Relaxed structures from a DFT study of Si substituting for Sc at the coincidence interface of Al3Sc(111) with O-terminated α-quartz SiO2(0001)

They can include metastable forms and reference structures, such as a clean host or a free molecule. Learned potentials proposed many of the starting structures, and made any amorphous part.

A periodic cell (Al60O48Sc19Si21), relaxed in r2SCAN with the first 24 atoms held:
148
Lattice="8.6688 5.0049 0 -8.6688 5.0049 0 -0.9895 0.6145 26.0755" pbc="T T T"
Si -1.861 3.516 21.544
Si -6.321 6.066 21.567
Si 2.376 6.011 21.687
Si -1.43 8.113 21.749
O 2.099 2.583 21.96
O -2.145 4.993 22.058
O 1.904 7.372 22.425
O -1.345 9.436 22.685
O -1.459 2.54 22.798
O 2.559 5.065 23.048
O -6.461 5.19 22.994
O -0.917 7.055 22.97
Al 2.22 3.282 23.623
Al -2.137 5.674 23.707
Al 2.312 8.431 23.849
Sc 6.624 5.895 24.072
Al -0.446 3.307 24.202
Sc 0.767 5.935 24.161
Al -0.732 8.459 24.285
Al -3.807 3.241 24.42
Al 3.835 5.717 24.376
Sc -4.898 5.806 24.434
Al -7.719 5.936 24.428
Al -3.647 8.241 24.405
Sc -1.1 3.602 0.398
Al 3.299 6.032 0.431
Sc 1.792 8.49 0.449
Al 0.326 1.071 0.52
Al 1.811 3.598 0.517
Al 0.337 6.048 0.499
Al -1.135 8.578 0.482
Al -3.988 3.545 0.637
Al -5.437 6.016 0.597
Al 6.156 6.027 0.581
Al -2.563 6.076 0.629
Sc 4.65 3.507 0.652
Al -1.111 1.887 2.873
Sc 1.773 1.88 2.919
Al -5.472 4.361 2.912
Al -2.554 4.36 2.905
Al 0.313 4.378 2.875
Al 3.191 4.384 2.911
Al 6.106 4.383 2.94
Sc -1.111 6.901 2.888
Al 1.767 6.874 2.878
Sc 4.647 6.857 2.915
Al 0.328 9.395 2.885
Al -4.008 6.867 2.952
Al -1.14 5.222 5.246
Al 0.311 7.725 5.247
Al -2.583 2.707 5.252
Al 0.308 2.723 5.282
Al 3.19 2.708 5.306
Al -6.917 5.202 5.284
Sc -4.028 5.196 5.278
Sc 1.746 5.217 5.271
Al 4.635 5.2 5.284
Sc 7.538 5.229 5.266
Al -2.582 7.711 5.28
Al 3.2 7.699 5.279
Al -4.07 3.525 7.645
Sc -1.212 3.583 7.57
Al 0.27 6.027 7.617
Al 6.044 6.051 7.62
Sc 1.734 8.481 7.635
Al -1.147 8.554 7.593
Sc 4.62 3.536 7.666
Al -5.544 6.047 7.69
Al -2.669 6.029 7.651
Al 3.162 6.002 7.672
Al 0.329 1.063 7.76
Al 1.714 3.496 7.763
Al -1.33 1.896 9.937
Al -5.547 4.405 9.946
Al 6.172 4.437 9.906
Sc -1.192 6.876 9.92
Al 0.231 4.393 10.006
Sc 4.548 6.894 10.016
Al 0.316 9.418 9.985
Al -2.563 4.327 10.111
Al -4.203 6.822 10.056
Al 1.667 6.75 10.147
Al 3.12 4.309 10.199
Si 1.099 2.009 10.3
Al -6.942 5.482 12.091
Al -2.613 7.684 12.141
Al 5.115 5.084 12.234
Al 2.513 7.947 12.364
Al 2.421 3.009 12.495
Sc -4.139 4.946 12.453
Al -0.098 6.816 12.517
Sc -0.822 2.027 12.78
O 0.77 3.382 13.249
O -8.448 5.378 13.365
O -3.312 6.568 13.426
O -4.724 3.109 13.506
O 5.859 6.294 13.501
O 1.086 7.934 13.611
O -0.419 5.649 13.774
O 3.273 3.131 14.047
Si 0.238 4.374 14.432
Si 4.709 7.005 14.434
Si 0.441 9.196 14.469
Si -4.279 7.156 14.603
O 3.674 5.878 14.969
O -0.893 3.331 15.063
O -0.929 8.635 15.101
O -4.913 5.772 15.192
O 1.299 4.791 15.562
O -3.312 2.744 15.709
O -7.336 4.84 15.652
O -3.38 7.85 15.734
Si 2.633 5.472 16.155
Si -1.92 3.25 16.345
Si -6.011 5.479 16.338
Si -1.982 8.37 16.304
O 2.251 6.865 16.902
O -2.088 4.724 16.958
O 6.381 4.777 17.018
O 3.238 4.405 17.211
O -6.263 6.849 17.165
O -5.427 4.343 17.308
O -1.413 7.269 17.343
O -1.406 2.197 17.464
Si 2.805 7.947 17.968
Si 2.821 3.113 18.105
Si 7.035 5.735 18.136
Si -1.639 5.832 18.057
O 4.132 7.354 18.649
O -0.23 10.07 18.559
O -0.229 5.381 18.678
O 1.534 3.474 19.003
O -4.596 7.771 19.07
O 1.663 8.247 19.062
O -2.783 5.909 19.194
O 6.053 5.801 19.427
Si 0.576 9.251 19.698
Si 0.465 4.402 19.764
Si 4.856 6.761 19.953
Si -3.767 6.822 20.101
O -0.65 3.472 20.454
O -0.406 8.272 20.523
O -7.394 5.386 20.586
O -3.196 2.927 20.843
O 1.17 5.379 20.847
O 3.746 5.981 20.841
O -4.827 5.901 20.922
O -2.87 7.731 21.117

A periodic cell (Al60O48Sc19Si21), relaxed in r2SCAN with the first 24 atoms held:
148
Lattice="8.6688 5.0049 0 -8.6688 5.0049 0 -0.9895 0.6145 26.0755" pbc="T T T"
Si -1.861 3.516 21.544
Si -6.321 6.066 21.567
Si 2.376 6.011 21.687
Si -1.43 8.113 21.749
O 2.099 2.583 21.96
O -2.145 4.993 22.058
O 1.904 7.372 22.425
O -1.345 9.436 22.685
O -1.459 2.54 22.798
O 2.559 5.065 23.048
O -6.461 5.19 22.994
O -0.917 7.055 22.97
Al 2.22 3.282 23.623
Al -2.137 5.674 23.707
Al 2.312 8.431 23.849
Sc 6.624 5.895 24.072
Al -0.446 3.307 24.202
Sc 0.767 5.935 24.161
Al -0.732 8.459 24.285
Al -3.807 3.241 24.42
Al 3.835 5.717 24.376
Sc -4.898 5.806 24.434
Al -7.719 5.936 24.428
Al -3.647 8.241 24.405
Sc -1.082 3.601 0.395
Al 3.314 6.032 0.427
Sc 1.81 8.489 0.441
Al 0.337 1.067 0.51
Al 1.83 3.598 0.5
Al 0.358 6.044 0.505
Al -1.119 8.574 0.482
Al -3.97 3.547 0.639
Sc 4.667 3.507 0.649
Al -5.419 6.013 0.587
Al 6.173 6.027 0.574
Al -2.544 6.074 0.628
Al -1.081 1.887 2.86
Sc 1.802 1.882 2.882
Al -5.44 4.362 2.901
Al -2.525 4.357 2.907
Al 0.343 4.377 2.87
Al 3.217 4.385 2.898
Al 6.133 4.379 2.933
Al -3.98 6.86 2.945
Sc -1.085 6.895 2.9
Al 1.797 6.872 2.873
Sc 4.679 6.858 2.91
Al 0.358 9.389 2.87
Al 0.346 2.711 5.247
Al -6.875 5.209 5.238
Sc 7.576 5.223 5.237
Al 0.355 7.716 5.246
Al -2.539 2.71 5.258
Al 3.232 2.701 5.256
Sc -3.977 5.199 5.287
Al -1.09 5.209 5.284
Sc 1.789 5.214 5.262
Al 4.679 5.209 5.272
Al -2.539 7.709 5.29
Al 3.244 7.699 5.266
Al 0.312 0.985 7.617
Sc -1.114 3.471 7.612
Sc 4.595 3.545 7.629
Al 1.749 3.562 7.621
Al -5.435 6.028 7.601
Al 6.085 6.009 7.614
Al -1.09 8.494 7.597
Sc 1.815 8.536 7.587
Al -3.983 3.532 7.651
Al 3.202 6.038 7.659
Al 0.286 6.063 7.712
Al -2.499 6.058 7.763
Al 6.241 4.216 9.816
Sc 1.781 1.906 9.891
Al -5.486 4.343 9.945
Al 0.284 9.241 9.943
Al -1.127 1.761 10.047
Al 0.292 4.388 10.013
Al -3.95 6.83 9.98
Sc 4.644 6.874 9.996
Al -2.506 4.272 10.125
Al 1.626 6.811 10.148
Al 3.189 4.417 10.214
Si -1.235 6.517 10.247
Al 5.336 5.096 12.134
Al -7.112 5.361 12.065
Al -2.479 7.645 12.149
Al 2.278 2.96 12.449
Sc -4.246 4.894 12.433
Al 2.444 7.954 12.414
Al -0.02 6.847 12.577
Sc -0.868 2 12.901
O 0.722 3.338 13.317
O -3.342 6.531 13.346
O -8.487 5.339 13.42
O -4.72 3.023 13.475
O 5.874 6.222 13.558
O -0.429 5.628 13.764
O 1.094 7.895 13.775
O 3.28 3.12 13.895
Si 4.681 6.935 14.437
Si 0.198 4.365 14.469
Si -4.299 7.153 14.515
Si 0.424 9.182 14.551
O 3.63 5.825 14.964
O -0.959 3.332 15.076
O -4.965 5.79 15.13
O -0.952 8.655 15.181
O 1.257 4.77 15.605
O -3.363 2.69 15.718
O -7.369 4.876 15.714
O -3.421 7.859 15.656
Si 2.602 5.462 16.172
Si -6.004 5.489 16.333
Si -2.05 8.35 16.321
Si -1.981 3.21 16.361
O 2.247 6.867 16.906
O -2.153 4.672 16.995
O 6.293 4.727 17.081
O 3.227 4.407 17.227
O -6.231 6.85 17.176
O -5.393 4.337 17.271
O -1.504 7.22 17.336
O -1.438 2.147 17.453
Si 2.818 7.957 17.957
Si 2.827 3.113 18.122
Si -1.678 5.791 18.07
Si 7.002 5.699 18.153
O 4.139 7.357 18.647
O -0.254 10.045 18.556
O -0.247 5.363 18.665
O 1.533 3.466 19.011
O 1.678 8.274 19.047
O -4.587 7.772 19.082
O -2.796 5.876 19.228
O 6.051 5.799 19.462
Si 0.576 9.252 19.698
Si 0.461 4.401 19.762
Si 4.852 6.769 19.961
Si -3.768 6.815 20.116
O -0.652 3.47 20.454
O -0.395 8.265 20.528
O -7.398 5.394 20.58
O -3.203 2.938 20.847
O 1.17 5.385 20.836
O 3.742 5.984 20.841
O -4.827 5.896 20.933
O -2.869 7.733 21.119

A slab (Al60O48Sc19Si21, net moment 1.6 μB), relaxed in r2SCAN with the first 24 atoms held:
148
Lattice="8.6688 5.0049 0 -8.6688 5.0049 0 0 0 38.53" pbc="T T F"
Si -1.861 3.516 15.063
Si -6.321 6.066 15.087
Si 2.376 6.011 15.206
Si -1.43 8.113 15.268
O 2.099 2.583 15.479
O -2.145 4.993 15.578
O 1.904 7.372 15.944
O 7.324 4.431 16.205
O -1.459 2.54 16.318
O -6.461 5.19 16.513
O -0.917 7.055 16.489
O 2.559 5.065 16.567
Al 2.22 3.282 17.142
Al -2.137 5.674 17.226
Al 2.312 8.431 17.369
Sc 6.624 5.895 17.591
Al -0.446 3.307 17.721
Sc 0.767 5.935 17.681
Al -0.732 8.459 17.805
Al 0.95 0.931 17.948
Al -3.807 3.241 17.94
Al 5.022 3.236 17.925
Al 3.835 5.717 17.895
Sc -4.898 5.806 17.953
O -3.621 6.888 6.499
O 5.615 6.52 6.591
O 0.319 4.587 6.686
O 1.128 9.077 6.745
O 3.017 3.185 7.556
O 6.411 5.556 7.609
O 1.833 8.017 7.74
Si -4.369 7.159 7.884
O 1.749 2.621 8.003
Si 0.68 3.916 8.087
Si 5.179 6.472 8.148
Si 0.674 9.012 8.296
O 3.819 5.802 8.624
O -4.994 5.879 8.665
O -0.739 8.432 8.749
O -0.549 3.215 8.884
O -3.35 7.869 8.942
O 1.305 5.029 9.095
O -3.138 2.673 9.156
O -7.522 5.137 9.35
Si 2.667 5.578 9.721
Si -2.022 8.302 9.71
Si -6.055 5.65 9.84
Si -1.785 3.174 9.89
O 2.304 6.99 10.436
O -2.106 4.619 10.539
O 6.356 4.72 10.456
O 2.458 1.959 10.775
O -5.455 4.481 10.801
O 3.225 4.533 10.848
O -1.648 7.219 10.863
O -1.449 2.135 11.103
Si 2.853 8.084 11.473
Si 6.972 5.641 11.628
Si -1.724 5.784 11.573
Si 2.835 3.217 11.694
O 8.357 4.976 12.121
O 4.175 7.495 12.187
O -0.291 5.449 12.253
O 1.541 3.552 12.6
O 1.724 8.306 12.619
O 4.067 2.843 12.693
O -2.841 5.86 12.759
O 5.951 5.702 12.912
Si 0.579 9.247 13.227
Si 0.431 4.46 13.298
Si 4.848 6.761 13.435
Si -3.779 6.827 13.635
O -0.648 3.489 14
O -7.425 5.407 14.133
O -0.358 8.246 14.097
O 3.714 5.998 14.337
O -3.177 2.854 14.414
O 1.112 5.4 14.446
O -4.818 5.903 14.499
O -2.871 7.712 14.687
Sc -2.07 4.223 19.997
Al 2.332 6.654 20.02
Sc 0.827 9.113 20.046
Al -0.65 1.692 20.104
Al 0.845 4.217 20.1
Al 6.564 4.19 20.081
Al -0.625 6.666 20.104
Al 2.267 1.637 20.178
Al -4.954 4.172 20.238
Al -3.531 6.697 20.225
Al 5.189 6.65 20.174
Sc 3.684 4.128 20.252
Al -2.067 2.51 22.467
Sc 0.821 2.511 22.477
Al 3.713 2.484 22.545
Al -6.419 4.99 22.507
Al -3.508 4.984 22.508
Al -0.635 5.007 22.459
Al 2.243 5.009 22.5
Al 5.155 5.009 22.532
Al 8.046 5.014 22.474
Sc -2.063 7.524 22.49
Al 0.814 7.502 22.471
Sc 3.695 7.483 22.507
Al 0.813 0.839 24.836
Al -0.625 3.343 24.849
Sc 0.814 5.849 24.845
Al -3.515 3.342 24.854
Al 2.257 3.342 24.865
Al 5.161 3.338 24.877
Sc -4.964 5.832 24.888
Al -2.069 5.846 24.857
Al 3.704 5.843 24.87
Sc 6.596 5.846 24.855
Al -0.625 8.347 24.85
Al 2.259 8.339 24.864
Al -0.635 1.682 27.201
Al 2.25 1.665 27.219
Al -4.981 4.181 27.243
Sc -2.089 4.193 27.205
Al 0.807 4.194 27.223
Sc 3.72 4.189 27.238
Al 6.607 4.178 27.231
Al -3.511 6.678 27.246
Al -0.635 6.676 27.241
Al 2.235 6.667 27.236
Al 5.154 6.691 27.216
Sc 0.806 9.179 27.205
Sc 0.792 2.498 29.536
Al 3.676 2.468 29.495
Al -2.067 2.583 29.548
Sc 3.713 7.467 29.549
Al -0.587 5.029 29.629
Al 8.089 5.03 29.598
Al 5.178 5.057 29.639
Sc -2.09 7.544 29.644
Al -6.383 4.961 29.656
Al -3.524 4.975 29.731
Al 2.221 4.968 29.728
Al 0.786 7.464 29.677
Si -3.993 6.544 31.643
Al 2.597 3.063 31.839
Al 2.185 8.203 31.848
Al 1.033 0.83 31.9
Sc -1.932 1.146 31.895
Al 3.702 5.74 31.932
Al -0.447 8.702 32.048
Al 5.492 3.732 32.192

A slab (Al60O48Sc19Si21, net moment 1.6 μB), relaxed in r2SCAN with the first 24 atoms held:
148
Lattice="8.6688 5.0049 0 -8.6688 5.0049 0 0 0 38.53" pbc="T T F"
Si -1.861 3.516 15.063
Si -6.321 6.066 15.087
Si 2.376 6.011 15.206
Si -1.43 8.113 15.268
O 2.099 2.583 15.479
O -2.145 4.993 15.578
O 1.904 7.372 15.944
O 7.324 4.431 16.205
O -1.459 2.54 16.318
O -6.461 5.19 16.513
O -0.917 7.055 16.489
O 2.559 5.065 16.567
Al 2.22 3.282 17.142
Al -2.137 5.674 17.226
Al 2.312 8.431 17.369
Sc 6.624 5.895 17.591
Al -0.446 3.307 17.721
Sc 0.767 5.935 17.681
Al -0.732 8.459 17.805
Al 0.95 0.931 17.948
Al -3.807 3.241 17.94
Al 5.022 3.236 17.925
Al 3.835 5.717 17.895
Sc -4.898 5.806 17.953
O -3.62 6.887 6.499
O 5.619 6.519 6.591
O 0.318 4.587 6.686
O 1.126 9.078 6.744
O 3.019 3.187 7.556
O 6.416 5.557 7.61
O 1.833 8.019 7.739
Si -4.368 7.159 7.884
O 1.751 2.622 8.002
Si 0.682 3.917 8.087
Si 5.183 6.473 8.148
Si 0.674 9.013 8.295
O 3.823 5.803 8.624
O -4.993 5.88 8.666
O -0.737 8.43 8.751
O -0.546 3.217 8.886
O -3.349 7.869 8.943
O 1.309 5.03 9.093
O -3.135 2.675 9.154
O -7.522 5.139 9.349
Si 2.67 5.579 9.72
Si -2.021 8.302 9.711
Si -6.056 5.652 9.839
Si -1.784 3.176 9.89
O 2.307 6.992 10.434
O -2.106 4.621 10.539
O 6.357 4.72 10.455
O 2.457 1.961 10.774
O -5.457 4.483 10.802
O 3.227 4.534 10.848
O -1.649 7.22 10.866
O -1.45 2.137 11.103
Si 2.853 8.085 11.473
Si 6.971 5.642 11.628
Si -1.723 5.784 11.574
Si 2.836 3.218 11.694
O 8.357 4.978 12.121
O 4.175 7.498 12.188
O -0.29 5.447 12.252
O 1.544 3.553 12.602
O 1.723 8.306 12.617
O 4.069 2.841 12.691
O -2.84 5.859 12.761
O 5.95 5.703 12.911
Si 0.579 9.247 13.227
Si 0.432 4.46 13.299
Si 4.847 6.761 13.435
Si -3.778 6.827 13.635
O -0.648 3.488 14
O -7.424 5.406 14.133
O -0.359 8.246 14.097
O 3.713 5.998 14.335
O -3.177 2.853 14.414
O 1.111 5.4 14.447
O -4.818 5.903 14.499
O -2.872 7.712 14.687
Sc -2.068 4.219 20
Al 2.331 6.653 20.023
Sc 0.827 9.113 20.046
Al -0.65 1.689 20.105
Al 0.845 4.216 20.101
Al 6.565 4.189 20.078
Al -0.624 6.666 20.104
Al 2.267 1.637 20.177
Al -4.953 4.17 20.241
Al 5.19 6.649 20.175
Al -3.529 6.697 20.222
Sc 3.684 4.129 20.252
Al -2.066 2.505 22.47
Sc 0.821 2.508 22.478
Al 3.715 2.479 22.537
Al -6.417 4.99 22.503
Al -3.501 4.981 22.51
Al -0.635 5.004 22.463
Al 2.241 5.011 22.498
Al 5.159 5.009 22.531
Al 8.05 5.011 22.479
Sc -2.06 7.52 22.487
Al 0.816 7.499 22.474
Sc 3.698 7.483 22.512
Al -0.613 8.344 24.845
Al 0.813 0.838 24.851
Al -3.515 3.343 24.87
Al -0.639 3.343 24.855
Al 2.244 3.334 24.857
Al 5.162 3.332 24.855
Sc -4.966 5.835 24.869
Al -2.068 5.841 24.87
Sc 0.815 5.843 24.852
Al 3.705 5.849 24.87
Sc 6.601 5.842 24.863
Al 2.259 8.343 24.865
Al -0.64 1.663 27.237
Al 2.269 1.665 27.213
Al -4.966 4.177 27.239
Al 0.786 4.185 27.233
Sc 3.688 4.176 27.187
Al 6.622 4.165 27.203
Al -3.517 6.669 27.213
Al -0.611 6.656 27.246
Al 2.256 6.679 27.239
Al 5.153 6.678 27.235
Sc 0.834 9.171 27.228
Sc -2.094 4.156 27.257
Sc 0.857 2.513 29.534
Al 5.179 4.995 29.464
Al 3.744 2.599 29.579
Al -6.43 4.99 29.644
Al -3.521 5.035 29.617
Al 2.188 5.039 29.592
Al 8.017 5.065 29.587
Sc -2.063 7.501 29.553
Sc 3.716 7.542 29.623
Al -0.609 4.995 29.702
Al 0.807 7.485 29.827
Al -2.034 2.509 29.852
Si 5.161 6.244 31.621
Al -0.716 8.616 31.832
Al 0.81 0.902 31.87
Al 2.372 3.522 31.95
Al 5.213 3.718 31.863
Sc -4.944 6.022 31.896
Al 2.684 6.156 32.064
Al 2.008 8.639 32.18

A slab (Al60O48Sc19Si21, net moment 1.6 μB), relaxed in r2SCAN with the first 24 atoms held:
148
Lattice="8.6688 5.0049 0 -8.6688 5.0049 0 0 0 38.53" pbc="T T F"
Si -1.861 3.516 15.063
Si -6.321 6.066 15.087
Si 2.376 6.011 15.206
Si -1.43 8.113 15.268
O 2.099 2.583 15.479
O -2.145 4.993 15.578
O 1.904 7.372 15.944
O 7.324 4.431 16.205
O -1.459 2.54 16.318
O -6.461 5.19 16.513
O -0.917 7.055 16.489
O 2.559 5.065 16.567
Al 2.22 3.282 17.142
Al -2.137 5.674 17.226
Al 2.312 8.431 17.369
Sc 6.624 5.895 17.591
Al -0.446 3.307 17.721
Sc 0.767 5.935 17.681
Al -0.732 8.459 17.805
Al 0.95 0.931 17.948
Al -3.807 3.241 17.94
Al 5.022 3.236 17.925
Al 3.835 5.717 17.895
Sc -4.898 5.806 17.953
O -3.621 6.889 6.5
O 5.606 6.529 6.589
O 0.321 4.587 6.686
O 1.137 9.064 6.751
O 3.016 3.185 7.556
O 6.404 5.558 7.6
O 1.837 8.01 7.754
Si -4.37 7.159 7.884
O 1.749 2.62 8.004
Si 0.679 3.915 8.087
Si 5.176 6.474 8.147
Si 0.676 9.008 8.299
O 3.816 5.803 8.625
O -4.995 5.879 8.665
O -0.742 8.433 8.747
O -0.552 3.215 8.881
O -3.352 7.869 8.944
O 1.303 5.028 9.096
O -3.139 2.672 9.158
O -7.523 5.137 9.351
Si 2.666 5.577 9.722
Si -2.022 8.302 9.71
Si -6.056 5.649 9.84
Si -1.786 3.174 9.89
O 2.302 6.987 10.439
O -2.106 4.619 10.539
O 6.356 4.72 10.456
O 2.458 1.956 10.778
O -5.456 4.478 10.799
O 3.225 4.53 10.846
O -1.647 7.219 10.861
O -1.448 2.135 11.102
Si 2.853 8.082 11.474
Si 6.972 5.642 11.628
Si -1.724 5.784 11.573
Si 2.834 3.215 11.694
O 8.357 4.976 12.12
O 4.175 7.495 12.188
O -0.291 5.448 12.253
O 1.541 3.552 12.6
O 1.725 8.307 12.62
O 4.067 2.843 12.694
O -2.841 5.861 12.758
O 5.952 5.703 12.912
Si 0.579 9.247 13.228
Si 0.431 4.46 13.298
Si 4.848 6.76 13.435
Si -3.779 6.828 13.635
O -0.648 3.489 14
O -7.426 5.408 14.134
O -0.359 8.246 14.097
O 3.715 5.997 14.338
O -3.177 2.854 14.414
O 1.113 5.4 14.445
O -4.818 5.903 14.499
O -2.872 7.712 14.687
Sc -2.068 4.224 19.993
Al 2.33 6.654 20.026
Sc 0.826 9.114 20.044
Al -0.65 1.692 20.104
Al 0.845 4.217 20.101
Al 6.564 4.191 20.078
Al -0.623 6.667 20.101
Al 2.266 1.636 20.179
Sc 3.682 4.127 20.25
Al -4.954 4.17 20.242
Al -3.532 6.698 20.223
Al 5.188 6.652 20.176
Al -2.067 2.511 22.464
Sc 0.821 2.51 22.483
Al 3.712 2.481 22.536
Al -6.419 4.991 22.503
Al -3.505 4.986 22.505
Al -0.631 5.009 22.455
Al 2.24 5.011 22.5
Al 5.154 5.011 22.529
Al 8.045 5.013 22.47
Sc -2.063 7.524 22.487
Al 0.813 7.503 22.472
Sc 3.698 7.486 22.525
Al 0.811 0.843 24.844
Al -0.63 3.343 24.849
Sc 0.813 5.848 24.849
Sc 6.598 5.844 24.847
Al -0.627 8.346 24.845
Al -3.52 3.343 24.869
Al 2.249 3.342 24.863
Al 5.155 3.337 24.861
Sc -4.971 5.838 24.867
Al -2.073 5.849 24.854
Al 3.699 5.843 24.882
Al 2.251 8.341 24.874
Al -0.649 1.693 27.209
Al 2.246 1.665 27.23
Sc 3.692 4.147 27.202
Sc -2.053 4.195 27.189
Al 6.58 4.176 27.214
Al -3.514 6.667 27.209
Al -0.614 6.685 27.246
Sc 0.783 9.194 27.194
Al -4.974 4.132 27.272
Al 0.822 4.196 27.253
Al 2.289 6.698 27.319
Al 5.108 6.698 27.268
Al -2.167 2.563 29.544
Al -3.536 4.924 29.541
Sc 0.789 2.489 29.6
Al 3.713 2.514 29.563
Al -6.386 4.919 29.558
Al 8.037 5.032 29.555
Al 5.069 5.089 29.561
Sc -2.113 7.522 29.591
Al -0.597 5.037 29.665
Al 2.227 5.047 29.695
Al 0.826 7.486 29.699
Si -3.636 3.288 31.712
Al 3.747 5.967 31.809
Al 2.381 8.342 31.798
Al 2.432 3.302 31.863
Sc -4.718 5.827 31.867
Sc 6.686 6.08 31.868
Al -0.593 8.535 31.854
Al 1.038 0.704 31.989
Al 5.138 3.622 31.983
